Relaxed structures from a DFT study of these cases:
- bis(ethylcyclopentadienyl)ruthenium adsorbed on a full inhibitor layer of (dimethylamino)dimethyl(octyl)silane (bound by SiMe2(nOct)(NMe2) + H* → SiC10H23* + C2H7N; 0.7 per nm²) on methylated amorphous SiO2 (a model of SiOCH), with 2.8 Si-CH3 and 1.4 OH per nm²
- the reaction O-H* + Ru(EtCp)2 → O-Ru(EtCp)* + EtCpH (Ru(EtCp)2 = bis(ethylcyclopentadienyl)ruthenium) at a full inhibitor layer of (dimethylamino)dimethyl(octyl)silane (bound by SiMe2(nOct)(NMe2) + H* → SiC10H23* + C2H7N; 0.7 per nm²) on methylated amorphous SiO2 (a model of SiOCH), with 2.8 Si-CH3 and 1.4 OH per nm²
- the reaction O-[C10H23Si]* + Ru(EtCp)2 → O-Ru(EtCp)* + [C10H23Si]EtCp (Ru(EtCp)2 = bis(ethylcyclopentadienyl)ruthenium) at a full inhibitor layer of (dimethylamino)dimethyl(octyl)silane (bound by SiMe2(nOct)(NMe2) + H* → SiC10H23* + C2H7N; 0.7 per nm²) on methylated amorphous SiO2 (a model of SiOCH), with 2.8 Si-CH3 and 1.4 OH per nm²

They can include metastable forms and reference structures, such as a clean host or a free molecule. Learned potentials proposed many of the starting structures, and made any amorphous part.

A slab (C28H60O56RuSi30), relaxed in r2SCAN+rVV10 with the first 34 atoms held:
175
Lattice="12.0481 0 0 -0.1842 12.0409 0 0 0 30" pbc="T T F"
H 6.495 8.504 6
H 1.397 2.37 6.221
H 5.891 4.253 6.189
H 11.44 11.547 6.236
O 0.269 11.591 6.618
O 0.771 2.226 6.933
O 8.161 3.645 7.092
H 10.633 4.226 7.212
Si 6.606 3.958 7.436
Si 6.571 8.685 7.449
Si 0.771 0.764 7.654
O 7.192 10.182 7.744
H 2.94 4.14 7.884
Si 9.444 3.98 8.027
O 5.941 2.668 8.148
O 7.549 7.546 8.092
O 5.076 8.57 8.086
O 2.237 0.405 8.21
O 6.488 5.182 8.481
O 9.145 0.083 8.704
O 11.695 0.874 8.784
O 9.067 5.368 8.81
O 3.884 10.753 8.875
O 9.703 2.679 8.951
Si 7.654 6.183 8.968
Si 7.948 10.878 9.001
Si 3.326 0.06 9.346
Si 10.2 1.178 9.301
Si 4.285 9.267 9.312
O 8.806 9.659 9.647
O 2.968 8.441 9.835
O 6.863 11.426 10.101
O 5.329 9.28 10.562
O 2.308 11.819 10.685
Si 3.019 4.298 9.33
O 3.041 5.894 9.452
O 4.476 1.16 9.662
Si 5.368 2.511 9.668
O 4.382 3.737 9.994
O 1.799 3.615 10.154
O 7.296 6.474 10.509
Si 2.861 7.018 10.567
O 6.543 2.626 10.801
O 10.319 1.082 10.906
Si 9.198 9.482 11.214
O 1.411 6.78 11.251
O 11.726 3.243 11.544
O 10.668 10.046 11.483
O 4.138 7.029 11.58
Si 1.296 3.316 11.668
O 9.019 7.967 11.718
Si 7.085 11.462 11.717
Si 10.468 2.318 11.942
O 9.041 3.142 11.89
Si 7.674 7.089 11.946
Si 4.971 8.398 11.918
Si 7.573 2.406 12.036
Si 2.004 0.298 12.131
O 7.926 0.841 12.063
O 8.165 10.343 12.1
O 1.978 1.934 12.21
O 0.307 11.853 12.327
O 6.41 7.961 12.52
O 1.663 4.58 12.647
Si 1.135 6.13 12.715
Si 11.427 10.626 12.785
O 5.859 11.263 12.752
O 3.976 9.244 12.867
O 8.003 5.935 12.999
O 11.659 6.177 13.269
O 0.278 9.377 13.271
O 2.728 11.609 13.26
O 10.768 1.812 13.436
O 7.04 2.751 13.529
H 9.213 3.863 13.736
O 1.909 7.173 13.71
O 10.404 11.249 13.897
Si 3.345 10.272 13.954
Si 1.119 8.478 14.323
Si 5.952 11.242 14.418
Si 10.306 0.703 14.523
Si 8.477 5.745 14.548
O 9.138 4.248 14.62
H 7.051 9.109 14.742
O 8.746 1.009 14.813
H 8.265 10.381 14.751
O 6.202 0.724 14.941
Si 7.352 1.864 14.9
Si 11.278 6.477 14.866
O 9.685 6.782 14.92
O 2.256 9.484 14.874
O 4.517 10.704 14.954
C 7.258 10.128 15.074
H 6.191 5.408 15.299
O 0.028 7.85 15.342
H 11.447 4.133 15.559
C 7.032 6.01 15.645
H 6.732 7.06 15.607
H 3.345 4.323 15.746
H 0.923 5.005 15.794
O 11.153 0.861 15.871
C 11.884 5.077 15.883
H 4.017 6.695 15.878
H 7.221 10.147 16.167
C 7.208 2.78 16.483
H 6.282 3.354 16.508
H 2.416 6.549 16.56
H 8.043 3.446 16.674
C 3.582 4.755 16.721
H 7.242 5.766 16.685
C 3.462 6.272 16.722
H 11.642 5.231 16.934
H 0.398 10.483 16.886
H 4.598 4.45 16.985
H 4.223 8.876 17.196
H 9.843 9.004 17.172
H 7.152 2.039 17.285
H 1.767 8.427 17.271
H 8.691 0.137 17.395
H 2.74 10.805 17.443
Si 11.044 0.901 17.529
H 2.911 4.306 17.459
H 1.392 0.771 17.682
H 10.098 3.216 17.67
C 9.686 8.154 17.819
C 0.649 10.741 17.923
H 11.839 3.206 17.951
C 3.968 6.899 18.016
H 7.457 8.062 18.03
C 10.914 2.658 18.133
H 5.034 6.662 18.124
C 3.765 8.411 18.078
C 2.299 8.821 18.142
H 9.508 10.917 18.128
C 9.345 11.995 18.071
C 0.594 0.191 18.167
H 11.768 7.434 18.184
C 2.093 10.328 18.189
C 10.708 7.308 18.341
C 8.427 7.644 18.261
H -0.027 10.145 18.55
H 7.198 4.933 18.827
H 3.464 6.428 18.871
C 8.658 6.465 19.044
H 1.827 8.359 19.021
H 4.288 8.819 18.95
H 9.225 0.286 19.068
C 10.078 6.266 19.09
H 0.688 0.414 19.238
H 10.742 2.646 19.214
H 2.412 10.716 19.165
H 10.586 5.466 19.606
C 7.609 5.568 19.626
H 6.771 6.176 19.978
Ru 9.607 8.184 20.006
H 8.866 3.97 20.384
H 6.284 8.378 20.353
H 10.772 10.843 20.393
H 8.104 10.596 20.662
C 8.116 4.674 20.75
C 10.259 10.056 20.923
C 8.844 9.926 21.071
H 7.302 4.093 21.185
C 6.085 8.686 21.381
H 5.952 9.77 21.38
H 8.576 5.271 21.54
C 10.875 8.963 21.602
H 5.142 8.239 21.7
H -0.113 8.776 21.674
C 8.572 8.751 21.845
C 9.837 8.161 22.168
C 7.229 8.266 22.296
H 7.259 7.176 22.379
H 9.976 7.261 22.748
H 7.039 8.641 23.309

A slab (C28H60O56RuSi30), relaxed in r2SCAN+rVV10 with the first 34 atoms held:
175
Lattice="12.0481 0 0 -0.1842 12.0409 0 0 0 30" pbc="T T F"
H 6.495 8.504 6
H 1.397 2.37 6.221
H 5.891 4.253 6.189
H 11.44 11.547 6.236
O 0.269 11.591 6.618
O 0.771 2.226 6.933
O 8.161 3.645 7.092
H 10.633 4.226 7.212
Si 6.606 3.958 7.436
Si 6.571 8.685 7.449
Si 0.771 0.764 7.654
O 7.192 10.182 7.744
H 2.94 4.14 7.884
Si 9.444 3.98 8.027
O 5.941 2.668 8.148
O 7.549 7.546 8.092
O 5.076 8.57 8.086
O 2.237 0.405 8.21
O 6.488 5.182 8.481
O 9.145 0.083 8.704
O 11.695 0.874 8.784
O 9.067 5.368 8.81
O 3.884 10.753 8.875
O 9.703 2.679 8.951
Si 7.654 6.183 8.968
Si 7.948 10.878 9.001
Si 3.326 0.06 9.346
Si 10.2 1.178 9.301
Si 4.285 9.267 9.312
O 8.806 9.659 9.647
O 2.968 8.441 9.835
O 6.863 11.426 10.101
O 5.329 9.28 10.562
O 2.308 11.819 10.685
Si 3.021 4.299 9.33
O 3.023 5.894 9.463
O 4.473 1.162 9.66
Si 5.368 2.511 9.67
O 4.388 3.744 9.991
O 1.805 3.606 10.15
O 7.305 6.46 10.516
Si 2.851 7.022 10.576
O 6.536 2.608 10.813
O 10.328 1.092 10.904
Si 9.199 9.479 11.214
O 1.406 6.791 11.278
O 11.724 3.271 11.529
O 10.668 10.044 11.487
O 4.133 7.031 11.583
Si 1.296 3.323 11.663
O 9.02 7.963 11.718
Si 7.093 11.463 11.714
Si 10.465 2.344 11.92
O 9.034 3.157 11.862
Si 4.966 8.4 11.917
Si 7.582 2.399 12.038
Si 7.673 7.088 11.951
Si 2.003 0.3 12.131
O 7.949 0.834 12.072
O 8.161 10.335 12.098
O 1.961 1.934 12.208
O 0.315 11.835 12.342
O 6.406 7.961 12.515
O 1.681 4.58 12.643
Si 1.153 6.129 12.744
O 5.858 11.27 12.738
Si 11.418 10.621 12.796
O 3.972 9.251 12.863
O 7.996 5.961 13.038
O 11.689 6.138 13.337
O 0.241 9.361 13.303
O 2.745 11.631 13.257
O 10.758 1.846 13.414
O 7.078 2.735 13.541
O 1.92 7.184 13.73
H 9.204 3.881 13.788
Si 3.349 10.286 13.948
O 10.385 11.272 13.884
Si 1.122 8.483 14.346
Si 5.974 11.222 14.401
Si 10.357 0.735 14.518
H 7.129 9.1 14.549
Si 8.484 5.782 14.583
O 9.121 4.276 14.665
H 8.284 10.402 14.803
O 6.273 0.69 14.946
O 8.82 1.064 14.917
Si 7.387 1.867 14.925
Si 11.295 6.475 14.919
O 9.707 6.806 14.95
O 2.245 9.52 14.866
O 4.531 10.708 14.942
C 7.269 10.075 15.016
O 0.05 7.845 15.381
H 6.198 5.566 15.465
H 11.477 4.128 15.613
C 7.1 6.111 15.743
H 6.864 7.177 15.728
O 11.339 0.898 15.772
C 11.823 5.084 16.005
H 0.865 5.068 16.08
H 7.149 9.959 16.096
H 6.188 3.414 16.37
C 7.101 2.823 16.464
H 2.501 0.125 16.732
H 7.923 3.477 16.736
H 7.364 5.847 16.769
H 11.424 5.205 17.015
H 4.238 9.068 17.142
H 11.518 10.232 17.198
H 6.937 2.105 17.271
H 4.799 11.823 17.258
Si 11.432 0.651 17.41
H 1.588 8.69 17.402
H 9.822 10.68 17.366
C 3.763 8.177 17.525
H 1.315 2.119 17.648
C 2.355 7.974 17.648
H 7.178 11.687 17.607
C 10.833 10.903 17.723
C 2.269 0.181 17.803
H 9.189 1.595 17.855
H 3.634 3.98 17.879
C 1.081 1.119 18.036
H 10.44 2.832 17.995
H 5.484 6.834 17.997
C 4.417 6.988 17.964
H 1.831 11.2 18.111
C 10.198 1.789 18.218
C 2.145 6.654 18.151
H 3.753 1.662 18.289
H 7.86 9.538 18.3
C 4.548 11.788 18.324
C 3.421 6.032 18.351
H 1.19 6.193 18.355
H 4.281 10.75 18.546
C 3.515 0.628 18.568
H 6.16 9.532 18.729
C 7.061 11.506 18.683
C 3.648 4.616 18.775
H 10.869 10.652 18.786
H 5.817 4.625 18.902
C 7.122 10.001 18.964
C 5.958 0.157 19.137
H 6.093 1.242 19.051
H 0.951 1.259 19.12
H 7.923 11.982 19.165
H 10.193 1.67 19.304
H 2.802 4.289 19.387
C 4.953 4.391 19.528
H 3.282 0.651 19.642
Ru 3.242 7.798 19.623
H -0.079 8.154 19.602
H 5.046 3.351 19.843
H 5.599 12.015 20.204
H 4.998 5.03 20.412
C 7.51 9.686 20.405
C 11.674 8.297 20.644
H 7.508 8.61 20.59
H 8.513 10.061 20.622
H 1.87 10.151 20.679
H 10.662 7.912 20.775
H 11.643 9.371 20.835
H 4.553 10.158 20.77
C 2.491 9.323 20.988
C 3.918 9.328 21.032
H 6.826 10.145 21.122
H 0.554 6.517 21.437
C 2.026 8.036 21.414
C 4.35 8.046 21.488
C 0.604 7.6 21.582
H 5.374 7.738 21.637
C 3.186 7.253 21.724
H 3.171 6.234 22.082
H 0.3 7.783 22.621

A slab (C28H60O56RuSi30), relaxed in r2SCAN+rVV10 with the first 34 atoms held:
175
Lattice="12.0481 0 0 -0.1842 12.0409 0 0 0 30" pbc="T T F"
H 6.495 8.504 6
H 1.397 2.37 6.221
H 5.891 4.253 6.189
H 11.44 11.547 6.236
O 0.269 11.591 6.618
O 0.771 2.226 6.933
O 8.161 3.645 7.092
H 10.633 4.226 7.212
Si 6.606 3.958 7.436
Si 6.571 8.685 7.449
Si 0.771 0.764 7.654
O 7.192 10.182 7.744
H 2.94 4.14 7.884
Si 9.444 3.98 8.027
O 5.941 2.668 8.148
O 7.549 7.546 8.092
O 5.076 8.57 8.086
O 2.237 0.405 8.21
O 6.488 5.182 8.481
O 9.145 0.083 8.704
O 11.695 0.874 8.784
O 9.067 5.368 8.81
O 3.884 10.753 8.875
O 9.703 2.679 8.951
Si 7.654 6.183 8.968
Si 7.948 10.878 9.001
Si 3.326 0.06 9.346
Si 10.2 1.178 9.301
Si 4.285 9.267 9.312
O 8.806 9.659 9.647
O 2.968 8.441 9.835
O 6.863 11.426 10.101
O 5.329 9.28 10.562
O 2.308 11.819 10.685
Si 3.018 4.299 9.33
O 3.028 5.894 9.459
O 4.474 1.162 9.662
Si 5.367 2.513 9.668
O 4.382 3.741 9.992
O 1.8 3.61 10.153
O 7.302 6.467 10.513
Si 2.856 7.021 10.573
O 6.539 2.626 10.804
O 10.32 1.085 10.904
Si 9.2 9.482 11.214
O 1.409 6.787 11.268
O 11.724 3.254 11.538
O 10.674 10.038 11.484
O 4.137 7.03 11.581
Si 1.294 3.318 11.666
O 9.018 7.968 11.719
Si 7.09 11.463 11.715
Si 10.466 2.328 11.932
O 9.039 3.151 11.878
Si 7.674 7.09 11.949
Si 4.969 8.4 11.917
Si 7.575 2.409 12.034
Si 2.003 0.299 12.13
O 7.928 0.843 12.064
O 8.171 10.347 12.099
O 1.97 1.934 12.21
O 0.309 11.845 12.328
O 6.409 7.963 12.519
O 1.666 4.58 12.646
Si 1.142 6.13 12.732
O 5.862 11.259 12.747
Si 11.429 10.62 12.787
O 3.974 9.247 12.865
O 7.999 5.952 13.022
O 11.672 6.168 13.304
O 0.274 9.37 13.283
O 2.73 11.616 13.259
O 10.764 1.82 13.424
O 7.053 2.754 13.531
O 1.92 7.172 13.725
H 9.212 3.879 13.752
O 10.402 11.252 13.89
Si 3.347 10.278 13.951
Si 1.127 8.478 14.334
Si 5.957 11.237 14.412
Si 10.316 0.709 14.512
O 9.146 4.269 14.634
Si 8.487 5.765 14.567
H 7.057 9.104 14.715
O 8.76 1.015 14.827
H 8.269 10.377 14.758
O 6.214 0.718 14.932
Si 7.36 1.861 14.898
Si 11.287 6.482 14.897
O 9.695 6.803 14.938
O 2.261 9.491 14.876
O 4.521 10.707 14.949
C 7.259 10.117 15.066
H 6.203 5.44 15.354
O 0.047 7.852 15.364
H 11.496 4.133 15.574
C 7.057 6.03 15.691
H 6.764 7.082 15.675
O 11.192 0.88 15.839
C 11.861 5.09 15.945
H 0.906 5.069 15.957
H 3.889 6.511 16.08
H 7.208 10.12 16.158
C 7.19 2.779 16.475
H 6.238 3.31 16.5
H 3.316 4.131 16.476
H 7.995 3.484 16.65
H 7.281 5.763 16.724
H 0.492 10.516 16.918
H 11.518 5.222 16.972
H 2.433 6.449 17.047
H 4.304 8.898 16.989
C 3.504 6.226 17.066
H 7.175 2.045 17.285
C 3.704 4.735 17.299
H 2.853 10.916 17.281
H 4.766 4.505 17.413
H 1.891 8.51 17.366
H 8.755 0.055 17.527
Si 11.089 0.87 17.495
H 10.67 8.66 17.497
H 1.449 0.881 17.557
H 9.967 3.101 17.601
H 9.687 10.74 17.724
H 8.172 7.728 17.909
C 0.803 10.841 17.921
C 3.958 8.571 17.977
C 9.507 11.783 17.995
C 0.701 0.291 18.106
C 10.767 2.588 18.139
H 11.661 3.209 18.072
H 5.265 6.859 18.108
C 4.189 7.072 18.134
C 10.397 7.827 18.124
C 2.499 8.976 18.147
C 2.273 10.481 18.103
H 3.205 4.412 18.216
C 9.078 7.321 18.335
H 0.194 10.258 18.623
H 4.566 9.113 18.71
H 7.811 4.581 18.804
C 11.302 7.01 18.867
H 0.326 7.131 18.908
H 2.653 10.94 19.025
H 3.841 6.752 19.125
H 2.122 8.584 19.102
H 9.365 11.819 19.078
H 0.826 0.568 19.16
H 10.479 2.533 19.193
C 9.154 6.179 19.201
C 10.54 5.996 19.529
C 8.014 5.299 19.61
H 7.108 5.907 19.702
H 6.522 8.158 20.041
H 10.94 5.224 20.168
Ru 9.906 7.948 20.243
H 8.27 10.345 20.48
H 10.947 10.646 20.638
H 9.083 3.821 20.788
C 8.259 4.528 20.901
C 6.175 8.499 21.019
H 6.043 9.581 20.964
C 8.944 9.725 21.05
C 10.363 9.882 21.13
H 7.374 3.961 21.192
H 5.195 8.057 21.207
H 8.519 5.21 21.713
C 8.564 8.594 21.844
C 10.873 8.849 21.974
C 7.17 8.115 22.106
H 7.185 7.029 22.231
H 11.909 8.692 22.231
C 9.766 8.056 22.41
H 9.821 7.196 23.062
H 6.833 8.524 23.066

A slab (C28H60O56RuSi30), relaxed in r2SCAN+rVV10 with the first 34 atoms held:
175
Lattice="12.0481 0 0 -0.1842 12.0409 0 0 0 30" pbc="T T F"
H 6.495 8.504 6
H 1.397 2.37 6.221
H 5.891 4.253 6.189
H 11.44 11.547 6.236
O 0.269 11.591 6.618
O 0.771 2.226 6.933
O 8.161 3.645 7.092
H 10.633 4.226 7.212
Si 6.606 3.958 7.436
Si 6.571 8.685 7.449
Si 0.771 0.764 7.654
O 7.192 10.182 7.744
H 2.94 4.14 7.884
Si 9.444 3.98 8.027
O 5.941 2.668 8.148
O 7.549 7.546 8.092
O 5.076 8.57 8.086
O 2.237 0.405 8.21
O 6.488 5.182 8.481
O 9.145 0.083 8.704
O 11.695 0.874 8.784
O 9.067 5.368 8.81
O 3.884 10.753 8.875
O 9.703 2.679 8.951
Si 7.654 6.183 8.968
Si 7.948 10.878 9.001
Si 3.326 0.06 9.346
Si 10.2 1.178 9.301
Si 4.285 9.267 9.312
O 8.806 9.659 9.647
O 2.968 8.441 9.835
O 6.863 11.426 10.101
O 5.329 9.28 10.562
O 2.308 11.819 10.685
Si 3.031 4.289 9.32
O 3.059 5.885 9.447
O 4.473 1.16 9.663
Si 5.366 2.511 9.659
O 4.389 3.74 9.997
O 1.819 3.558 10.112
O 7.331 6.363 10.561
Si 2.859 7.013 10.552
O 6.552 2.641 10.761
O 10.36 1.102 10.902
O 1.394 6.748 11.2
Si 9.168 9.462 11.214
O 11.76 3.285 11.527
O 10.65 9.979 11.524
Si 1.327 3.289 11.632
O 4.114 7.044 11.592
O 8.994 7.933 11.641
O 9.071 3.204 11.726
Si 7.096 11.505 11.723
Si 10.474 2.385 11.893
Si 7.636 2.466 11.947
Si 4.98 8.397 11.916
O 7.961 0.888 12.007
Si 7.692 7.03 12
Si 1.958 0.262 12.118
O 8.142 10.347 12.1
O 1.946 1.894 12.21
O 0.273 11.789 12.301
O 6.411 7.941 12.498
O 1.788 4.546 12.579
Si 1.183 6.066 12.658
Si 11.397 10.583 12.815
O 5.882 11.377 12.799
O 4.05 9.265 12.917
O 11.73 5.982 13.258
O 8.052 6.102 13.267
O 2.643 11.55 13.254
O 10.733 1.876 13.397
O 7.136 2.863 13.435
O 0.204 9.341 13.403
O 1.926 7.148 13.631
H 10.098 8.3 13.914
O 10.388 11.272 13.894
H 8.516 9.042 14.02
Si 3.312 10.257 13.968
H 3.915 2.634 14.35
Si 1.098 8.37 14.346
H 5.558 4.868 14.406
Si 10.279 0.741 14.45
C 9.199 8.374 14.526
Si 5.855 11.46 14.462
H 5.105 7.517 14.586
O 8.701 0.965 14.702
Si 7.416 1.977 14.793
Si 8.536 6.665 14.785
O 6.132 0.979 14.921
Si 11.491 6.069 14.902
O 2.262 9.387 14.874
O 4.414 10.881 14.957
C 4.917 5.345 15.134
H 8.108 10.632 15.074
H 2.362 2.858 15.153
O 9.928 5.847 15.193
C 4.669 6.766 15.222
C 3.381 2.496 15.29
O 0.076 7.569 15.339
H 6.854 9.421 15.418
C 7.086 10.487 15.396
H 3.347 1.424 15.492
H 0.039 3.765 15.459
H 9.48 8.821 15.482
H 1.455 4.828 15.574
O 11.115 0.98 15.798
C 0.386 4.752 15.776
O 7.466 6.522 15.92
C 7.682 3.07 16.227
H 8.687 3.5 16.166
C 4.217 4.699 16.179
H 6.991 3.911 16.284
C 3.819 7.002 16.324
H 11.711 10.228 16.324
C 4.094 3.228 16.431
H 6.999 10.868 16.417
H 5.081 2.782 16.565
H 3.44 7.958 16.647
H 1.148 11.016 16.807
H 0.244 4.826 16.857
C 3.578 5.734 16.943
Ru 5.713 6.178 17.038
H 7.614 2.488 17.15
C 0.122 10.805 17.137
Si 11.467 0.398 17.302
H 1.401 1.836 17.437
H 3.554 3.081 17.371
H 1.137 8.351 17.371
H 5.01 9.565 17.389
H 2.962 5.561 17.815
H 7.479 9.278 17.753
H 9.02 11.539 17.756
H 8.563 6.825 17.908
C 0.544 1.655 18.09
H 0.035 2.608 18.247
H 11.812 6.614 18.234
C 9.872 0.21 18.251
H 9.35 1.167 18.322
C 1.214 8.849 18.342
H 2.201 9.326 18.37
C 5.468 9.802 18.351
C 0.151 9.944 18.408
H 5.643 10.88 18.377
H 7.664 4.383 18.465
C 6.765 9.031 18.544
C 7.149 5.323 18.593
C 6.626 7.547 18.59
H 11.209 9.498 18.552
C 7.842 6.655 18.709
H 10.646 4.444 18.953
H 0.921 1.309 19.056
C 5.83 5.436 19.066
C 5.498 6.833 19.067
H 4.747 9.572 19.139
H 5.168 4.628 19.346
C 11.933 6.887 19.29
H 0.336 10.562 19.297
H 9.865 11.889 19.267
H 2.01 7.15 19.383
H 4.547 7.252 19.363
C 1.115 7.783 19.43
H 7.246 9.351 19.481
H 11.027 7.442 19.558
H 8.355 6.791 19.676
H 0.85 5.045 19.847
C 10.776 4.731 20.005
C -0.041 5.62 20.134
H 9.886 5.311 20.265
H 1.126 8.246 20.424
H 9.973 2.847 20.741
H 11.734 2.895 20.659
C 10.845 3.488 20.883
H 0.102 5.89 21.188
H 10.889 3.762 21.94

A slab (C21H50O56RuSi30), relaxed in r2SCAN+rVV10 with the first 34 atoms held:
158
Lattice="12.0481 0 0 -0.1842 12.0409 0 0 0 30" pbc="T T F"
H 6.495 8.504 6
H 1.397 2.37 6.221
H 5.891 4.253 6.189
H 11.44 11.547 6.235
O 0.269 11.591 6.618
O 0.771 2.226 6.933
O 8.161 3.645 7.092
H 10.633 4.226 7.212
Si 6.606 3.958 7.436
Si 6.571 8.685 7.449
Si 0.771 0.764 7.654
O 7.192 10.182 7.744
H 2.94 4.14 7.884
Si 9.444 3.98 8.027
O 5.941 2.668 8.148
O 7.549 7.546 8.092
O 5.076 8.57 8.086
O 2.237 0.405 8.21
O 6.488 5.182 8.481
O 9.145 0.083 8.704
O 11.695 0.874 8.784
O 9.067 5.368 8.81
O 3.884 10.753 8.875
O 9.703 2.679 8.951
Si 7.654 6.183 8.968
Si 7.948 10.878 9.001
Si 3.326 0.06 9.346
Si 10.2 1.178 9.301
Si 4.285 9.267 9.312
O 8.806 9.659 9.647
O 2.968 8.441 9.835
O 6.863 11.426 10.101
O 5.329 9.28 10.562
O 2.308 11.819 10.685
Si 3.034 4.28 9.317
O 3.084 5.878 9.431
O 4.477 1.157 9.664
Si 5.369 2.508 9.662
O 4.388 3.733 10.005
O 1.818 3.544 10.097
O 7.323 6.387 10.541
Si 2.867 7.006 10.531
O 6.547 2.642 10.773
O 10.346 1.094 10.905
O 1.387 6.734 11.14
Si 9.173 9.478 11.216
O 11.765 3.255 11.53
O 10.647 10.015 11.529
Si 1.333 3.276 11.622
O 4.117 7.038 11.579
O 9.067 3.199 11.719
O 9.011 7.952 11.655
Si 7.087 11.5 11.73
Si 10.466 2.376 11.899
Si 4.99 8.387 11.92
O 7.931 0.889 12.043
Si 7.632 2.473 11.961
Si 7.71 7.034 11.971
Si 1.957 0.256 12.122
O 8.138 10.347 12.104
O 1.967 1.891 12.214
O 0.263 11.813 12.335
O 1.793 4.553 12.539
O 6.42 7.911 12.501
Si 1.172 6.067 12.601
Si 11.361 10.621 12.84
O 5.881 11.341 12.812
O 4.061 9.235 12.938
H 4.678 4.924 13.074
O 8.124 6.023 13.146
O 11.724 5.955 13.199
O 2.638 11.519 13.241
O 10.694 1.889 13.415
O 7.148 2.904 13.45
O 0.13 9.371 13.461
O 1.886 7.18 13.559
O 10.322 11.307 13.895
Si 3.3 10.23 13.974
C 4.401 4.948 14.119
H 9.98 8.349 14.152
H 8.314 8.889 14.155
Si 1.062 8.367 14.332
Si 10.229 0.771 14.482
Si 5.825 11.456 14.474
H 4.128 2.776 14.601
H 4.444 7.148 14.62
Si 8.557 6.469 14.698
C 9.025 8.254 14.67
O 8.66 1.043 14.774
Si 7.337 2.01 14.813
Si 11.532 6.004 14.849
O 6.069 0.994 14.873
C 4.103 3.805 14.931
C 4.3 6.127 14.937
O 2.243 9.358 14.867
O 4.385 10.876 14.963
O 9.974 5.735 15.123
H 8.062 10.643 15.24
O 0.063 7.515 15.304
H 0.071 3.708 15.442
H 1.515 4.737 15.437
H 6.771 9.451 15.498
C 7.017 10.513 15.493
C 0.457 4.698 15.701
Ru 5.8 4.891 15.654
O 7.444 6.003 15.721
H 9.165 8.633 15.684
O 11.078 0.975 15.826
C 7.478 3.036 16.339
H 8.244 3.809 16.279
C 3.847 4.249 16.261
C 3.981 5.685 16.266
H 2.951 1.575 16.426
H -0.061 10.414 16.364
H 6.856 10.888 16.509
H 6.512 3.444 16.754
H 0.378 4.818 16.785
H 4.635 1.645 16.92
H 7.765 2.352 17.144
H 3.861 6.32 17.134
C 3.621 1.915 17.22
C 0.115 10.916 17.324
H 1.174 11.2 17.319
Si 11.272 0.407 17.371
C 3.485 3.415 17.449
H 0.906 8.359 17.458
H 8.943 11.204 17.547
H 2.448 3.653 17.72
H 11.256 6.621 17.762
H 0.981 2.041 17.912
H 9.756 4.575 17.968
H 8.931 0.842 18.063
H 3.374 1.36 18.126
C 9.42 12.024 18.088
C 0.007 1.79 18.333
H 11.433 2.687 18.297
H 4.092 3.727 18.305
H 10.847 9.567 18.348
C 0.778 8.727 18.48
C 11.876 9.923 18.458
H 8.673 5.645 18.817
C 11.091 6.884 18.813
H 10.247 7.582 18.812
H 1.766 9.064 18.813
C 9.485 4.925 18.972
H 9.519 11.717 19.132
H 0.153 1.522 19.382
H 8.128 3.267 19.362
H 1.097 6.822 19.426
C 0.296 7.568 19.353
H -0.134 10.426 19.433
H 11.532 4.941 19.64
C 10.684 5.637 19.588
C 8.986 3.763 19.82
H 9.767 3.012 19.967
H 0.114 7.918 20.377
H 10.455 5.911 20.625
H 8.675 4.109 20.809
